Relaxed crystal structures

KHfTi2N4 (R3m), relaxed in r2SCAN:
{"group": "R3m", "cell": {"a": 3.112, "c": 34.111}, "sites": [["K", "3a", 0, 0, 0], ["Hf", "3a", 0, 0, 0.7591], ["Ti", "3a", 0, 0, 0.5038], ["Ti", "3a", 0, 0, 0.2443], ["N", "3a", 0, 0, 0.3954], ["N", "3a", 0, 0, 0.1348], ["N", "3a", 0, 0, 0.8716], ["N", "3a", 0, 0, 0.6043]]}

K3Hf4Ti8N16 (R3m), relaxed in r2SCAN:
{"group": "R3m", "cell": {"a": 6.205, "c": 34.436}, "sites": [["K", "9b", 0.1665, 0.8335, 0], ["Hf", "3a", 0, 0, 0.9073], ["Hf", "9b", 0.1672, 0.8328, 0.2419], ["Ti", "3a", 0, 0, 0.1634], ["Ti", "3a", 0, 0, 0.4232], ["Ti", "9b", 0.1655, 0.8345, 0.7555], ["Ti", "9b", 0.1665, 0.8335, 0.4967], ["N", "3a", 0, 0, 0.0638], ["N", "3a", 0, 0, 0.2711], ["N", "3a", 0, 0, 0.5319], ["N", "3a", 0, 0, 0.7957], ["N", "9b", 0.1653, 0.8347, 0.3978], ["N", "9b", 0.1663, 0.8337, 0.1296], ["N", "9b", 0.1672, 0.8328, 0.8649], ["N", "9b", 0.168, 0.832, 0.6036]]}

KHfTi2N4 (P21/m), relaxed in r2SCAN:
{"group": "P2_1/m", "cell": {"a": 5.388, "b": 3.112, "c": 11.53, "beta": 98.96}, "sites": [["K", "2e", 0.7476, 0.25, -0.0002], ["Hf", "2e", 0.9901, 0.25, 0.724], ["Ti", "2e", 0.2586, 0.25, 0.5032], ["Ti", "2e", 0.5033, 0.25, 0.2676], ["N", "2e", 0.6141, 0.25, 0.6052], ["N", "2e", 0.3671, 0.25, 0.8116], ["N", "2e", 0.8762, 0.25, 0.3946], ["N", "2e", 0.1584, 0.25, 0.1847]]}

K4Hf3Ti9N16 (Pm), relaxed in r2SCAN:
{"group": "Pm", "cell": {"a": 5.354, "b": 6.189, "c": 11.489, "beta": 99.01}, "sites": [["K", "1a", 0.7537, 0, -0.0018], ["K", "1b", 0.7476, 0.5, 0], ["K", "2c", 0.2554, 0.2515, -0.0006], ["Hf", "1a", 0.9938, 0, 0.7227], ["Ti", "1b", 0.9856, 0.5, 0.7329], ["Hf", "2c", 0.0145, 0.2502, 0.2763], ["Ti", "1a", 0.275, 0, 0.5014], ["Ti", "1b", 0.2471, 0.5, 0.5072], ["Ti", "2c", 0.75, 0.2526, 0.5004], ["Ti", "1a", 0.5086, 0, 0.2657], ["Ti", "1b", 0.5087, 0.5, 0.2721], ["Ti", "2c", 0.4927, 0.2535, 0.7295], ["N", "1a", 0.6174, 0, 0.6073], ["N", "1b", 0.6257, 0.5, 0.608], ["N", "2c", 0.389, 0.249, 0.3964], ["N", "1a", 0.3738, 0, 0.8125], ["N", "1b", 0.3533, 0.5, 0.809], ["N", "2c", 0.6361, 0.2495, 0.1885], ["N", "1a", 0.88, 0, 0.3965], ["N", "1b", 0.8822, 0.5, 0.3956], ["N", "2c", 0.1277, 0.2529, 0.6074], ["N", "1a", 0.1615, 0, 0.1842], ["N", "1b", 0.1619, 0.5, 0.1846], ["N", "2c", 0.8512, 0.2611, 0.8135]]}

RbHfTi2N4 (P21/m), relaxed in r2SCAN:
{"group": "P2_1/m", "cell": {"a": 5.412, "b": 3.127, "c": 11.823, "beta": 98.81}, "sites": [["Rb", "2e", 0.7486, 0.25, -0.0008], ["Hf", "2e", 0.9886, 0.25, 0.7179], ["Ti", "2e", 0.2592, 0.25, 0.5034], ["Ti", "2e", 0.5049, 0.25, 0.2736], ["N", "2e", 0.613, 0.25, 0.6022], ["N", "2e", 0.3645, 0.25, 0.8029], ["N", "2e", 0.8773, 0.25, 0.3973], ["N", "2e", 0.1613, 0.25, 0.1938]]}

K4Hf3Ti9N16 (P1), relaxed in r2SCAN:
{"group": "P1", "cell": {"a": 5.356, "b": 6.191, "c": 11.488, "alpha": 90.01, "beta": 98.98, "gamma": 89.99}, "sites": [["K", "1a", 0.75, 0, 0], ["K", "1a", 0.7593, 0.5033, -0.0012], ["K", "1a", 0.2536, 0.2506, 0.0003], ["K", "1a", 0.2598, 0.7509, -0.0012], ["Ti", "1a", 0.9893, 0.0008, 0.7334], ["Hf", "1a", 0.9982, 0.5015, 0.7232], ["Ti", "1a", 0.4967, 0.2492, 0.7335], ["Ti", "1a", 0.4961, 0.7571, 0.7261], ["Ti", "1a", 0.2436, 0.0011, 0.5071], ["Ti", "1a", 0.2762, 0.5054, 0.4996], ["Ti", "1a", 0.7443, 0.2481, 0.5051], ["Ti", "1a", 0.7687, 0.7486, 0.4995], ["Hf", "1a", 0.5146, -0.0036, 0.2786], ["Ti", "1a", 0.5182, 0.5022, 0.2671], ["Hf", "1a", 0.0146, 0.2556, 0.2781], ["Ti", "1a", 0.0181, 0.7499, 0.2676], ["N", "1a", 0.6292, 0.0018, 0.6084], ["N", "1a", 0.6216, 0.4998, 0.6072], ["N", "1a", 0.1292, 0.2471, 0.6076], ["N", "1a", 0.1289, 0.7543, 0.6083], ["N", "1a", 0.3564, 0.0013, 0.8096], ["N", "1a", 0.3769, 0.4995, 0.8129], ["N", "1a", 0.8533, 0.2404, 0.8141], ["N", "1a", 0.8545, 0.7624, 0.8136], ["N", "1a", 0.8904, -0.0015, 0.3968], ["N", "1a", 0.8845, 0.5044, 0.3966], ["N", "1a", 0.3912, 0.2554, 0.3966], ["N", "1a", 0.3852, 0.7475, 0.3964], ["N", "1a", 0.1419, -0.0095, 0.1854], ["N", "1a", 0.1619, 0.512, 0.1883], ["N", "1a", 0.6421, 0.262, 0.1853], ["N", "1a", 0.6622, 0.7406, 0.1884]]}

K4Hf3Ti9N16 (P4mm), relaxed in r2SCAN:
{"group": "P4mm", "cell": {"a": 4.047, "c": 25.122}, "sites": [["Ti", "2c", 0.5, 0, 0], ["N", "1a", 0, 0, -0.0013], ["N", "1b", 0.5, 0.5, 0.0005], ["N", "2c", 0.5, 0, 0.09], ["Ti", "1a", 0, 0, 0.1137], ["Ti", "1b", 0.5, 0.5, 0.0797], ["N", "1a", 0, 0, 0.1868], ["K", "1b", 0.5, 0.5, 0.1941], ["Hf", "1a", 0, 0, 0.2681], ["N", "2c", 0.5, 0, 0.2969], ["Ti", "1b", 0.5, 0.5, 0.3231], ["N", "1b", 0.5, 0.5, 0.3953], ["K", "1a", 0, 0, 0.3964], ["Hf", "1b", 0.5, 0.5, 0.4762], ["N", "2c", 0.5, 0, 0.5052], ["Ti", "1a", 0, 0, 0.5305], ["N", "1a", 0, 0, 0.6032], ["K", "1b", 0.5, 0.5, 0.6036], ["Hf", "1a", 0, 0, 0.6835], ["N", "2c", 0.5, 0, 0.7133], ["Ti", "1b", 0.5, 0.5, 0.7384], ["K", "1a", 0, 0, 0.8068], ["N", "1b", 0.5, 0.5, 0.8123], ["Ti", "1b", 0.5, 0.5, 0.8871], ["N", "2c", 0.5, 0, 0.9094], ["Ti", "1a", 0, 0, 0.9198]]}

Na4Hf3Ti9N16 (Pm), relaxed in r2SCAN:
{"group": "Pm", "cell": {"a": 5.324, "b": 6.155, "c": 10.776, "beta": 99.52}, "sites": [["Na", "1a", 0.7537, 0, -0.0018], ["Na", "1b", 0.7499, 0.5, -0.0003], ["Na", "2c", 0.2585, 0.2521, -0.0006], ["Hf", "1a", 1.0014, 0, 0.7386], ["Ti", "1b", 0.9941, 0.5, 0.7492], ["Hf", "2c", 0.0116, 0.2502, 0.2605], ["Ti", "1a", 0.2759, 0, 0.5013], ["Ti", "1b", 0.25, 0.5, 0.5072], ["Ti", "2c", 0.7526, 0.2525, 0.5006], ["Ti", "1a", 0.5053, 0, 0.2491], ["Ti", "1b", 0.5059, 0.5, 0.2563], ["Ti", "2c", 0.5006, 0.2533, 0.7453], ["N", "1a", 0.6219, 0, 0.615], ["N", "1b", 0.6305, 0.5, 0.6158], ["N", "2c", 0.3891, 0.2491, 0.3888], ["N", "1a", 0.3829, 0, 0.8345], ["N", "1b", 0.3629, 0.5, 0.8311], ["N", "2c", 0.6315, 0.2496, 0.1662], ["N", "1a", 0.8798, 0, 0.3892], ["N", "1b", 0.8817, 0.5, 0.3881], ["N", "2c", 0.1325, 0.253, 0.615], ["N", "1a", 0.1559, 0, 0.1613], ["N", "1b", 0.1569, 0.5, 0.1622], ["N", "2c", 0.8609, 0.2607, 0.8358]]}

BaHfTi3N5 (Cmcm), relaxed in r2SCAN:
{"group": "Cmcm", "cell": {"a": 4.189, "b": 29.873, "c": 4.178}, "sites": [["Ba", "4c", 0, 0.2904, 0.25], ["Hf", "4c", 0, 0.1315, 0.25], ["Ti", "4c", 0, 0.3993, 0.25], ["Ti", "4c", 0, 0.9626, 0.25], ["Ti", "4c", 0, 0.5335, 0.25], ["N", "4c", 0, 0.0343, 0.25], ["N", "4c", 0, 0.4641, 0.25], ["N", "4c", 0, 0.89, 0.25], ["N", "4c", 0, 0.6102, 0.25], ["N", "4c", 0, 0.1984, 0.25]]}

KTi2NbN4 (P21/m), relaxed in r2SCAN:
{"group": "P2_1/m", "cell": {"a": 5.324, "b": 3.077, "c": 11.385, "beta": 99.02}, "sites": [["K", "2e", 0.7497, 0.25, -0.0005], ["Nb", "2e", 0.9929, 0.25, 0.7199], ["Ti", "2e", 0.2541, 0.25, 0.5039], ["Ti", "2e", 0.5067, 0.25, 0.273], ["N", "2e", 0.615, 0.25, 0.608], ["N", "2e", 0.3561, 0.25, 0.812], ["N", "2e", 0.875, 0.25, 0.3939], ["N", "2e", 0.1499, 0.25, 0.1858]]}

Na4Hf3Ti9N16 (P1), relaxed in r2SCAN:
{"group": "P1", "cell": {"a": 5.326, "b": 6.157, "c": 10.778, "alpha": 90.02, "beta": 99.53, "gamma": 90}, "sites": [["Na", "1a", 0.75, 0, 0], ["Na", "1a", 0.7536, 0.5043, -0.0011], ["Na", "1a", 0.2532, 0.2514, 0.0002], ["Na", "1a", 0.2564, 0.752, -0.0011], ["Ti", "1a", 0.993, 0.0013, 0.7498], ["Hf", "1a", 0.0007, 0.5022, 0.7392], ["Ti", "1a", 0.4999, 0.2497, 0.75], ["Ti", "1a", 0.4989, 0.7571, 0.7417], ["Ti", "1a", 0.2425, 0.0019, 0.5074], ["Ti", "1a", 0.2718, 0.5059, 0.4998], ["Ti", "1a", 0.7426, 0.2496, 0.5053], ["Ti", "1a", 0.7654, 0.75, 0.4999], ["Hf", "1a", 0.507, -0.0026, 0.2632], ["Ti", "1a", 0.5099, 0.5031, 0.251], ["Hf", "1a", 0.0069, 0.2564, 0.2625], ["Ti", "1a", 0.0099, 0.7509, 0.2514], ["N", "1a", 0.6292, 0.0027, 0.6164], ["N", "1a", 0.6212, 0.5011, 0.6151], ["N", "1a", 0.1295, 0.248, 0.6153], ["N", "1a", 0.1286, 0.7554, 0.6162], ["N", "1a", 0.3616, 0.0021, 0.832], ["N", "1a", 0.3812, 0.5007, 0.8351], ["N", "1a", 0.8588, 0.2416, 0.8367], ["N", "1a", 0.8593, 0.7627, 0.8359], ["N", "1a", 0.8857, -0.0008, 0.3896], ["N", "1a", 0.8791, 0.5054, 0.3892], ["N", "1a", 0.3863, 0.2563, 0.3894], ["N", "1a", 0.3799, 0.7483, 0.389], ["N", "1a", 0.1323, -0.0084, 0.1632], ["N", "1a", 0.1515, 0.5125, 0.1659], ["N", "1a", 0.6322, 0.2624, 0.1631], ["N", "1a", 0.6518, 0.7418, 0.1662]]}

Na4Hf3Ti9N16 (Pm), relaxed in r2SCAN:
{"group": "Pm", "cell": {"a": 5.338, "b": 3.082, "c": 21.239, "beta": 94.97}, "sites": [["Na", "1a", 0, 0, 0], ["Na", "1b", 0.5042, 0.5, -0.0003], ["N", "1a", 0.7103, 0, 0.0839], ["N", "1b", 0.1829, 0.5, 0.0818], ["Hf", "1a", 0.382, 0, 0.1306], ["Ti", "1b", 0.8828, 0.5, 0.127], ["N", "1a", 0.0604, 0, 0.1941], ["N", "1b", 0.5679, 0.5, 0.1953], ["Ti", "1a", 0.7456, 0, 0.2622], ["Hf", "1b", 0.2465, 0.5, 0.2587], ["N", "1a", 0.4456, 0, 0.3076], ["N", "1b", 0.9178, 0.5, 0.3053], ["Na", "1a", 0.1221, 0, 0.3895], ["Na", "1b", 0.6299, 0.5, 0.3891], ["N", "1a", 0.8341, 0, 0.4733], ["N", "1b", 0.307, 0.5, 0.4712], ["Hf", "1a", 0.5031, 0, 0.5208], ["Ti", "1b", 0.0057, 0.5, 0.5161], ["N", "1a", 0.1883, 0, 0.5841], ["N", "1b", 0.6965, 0.5, 0.5844], ["Ti", "1a", 0.8834, 0, 0.6422], ["Ti", "1b", 0.375, 0.5, 0.6439], ["N", "1a", 0.5646, 0, 0.6977], ["N", "1b", 0.0643, 0.5, 0.698], ["Ti", "1a", 0.2495, 0, 0.7531], ["Ti", "1b", 0.7508, 0.5, 0.7529], ["N", "1a", 0.9364, 0, 0.811], ["N", "1b", 0.4369, 0.5, 0.8108], ["Ti", "1a", 0.6262, 0, 0.8737], ["Ti", "1b", 0.1258, 0.5, 0.8737], ["N", "1a", 0.3071, 0, 0.9171], ["N", "1b", 0.8065, 0.5, 0.9169]]}
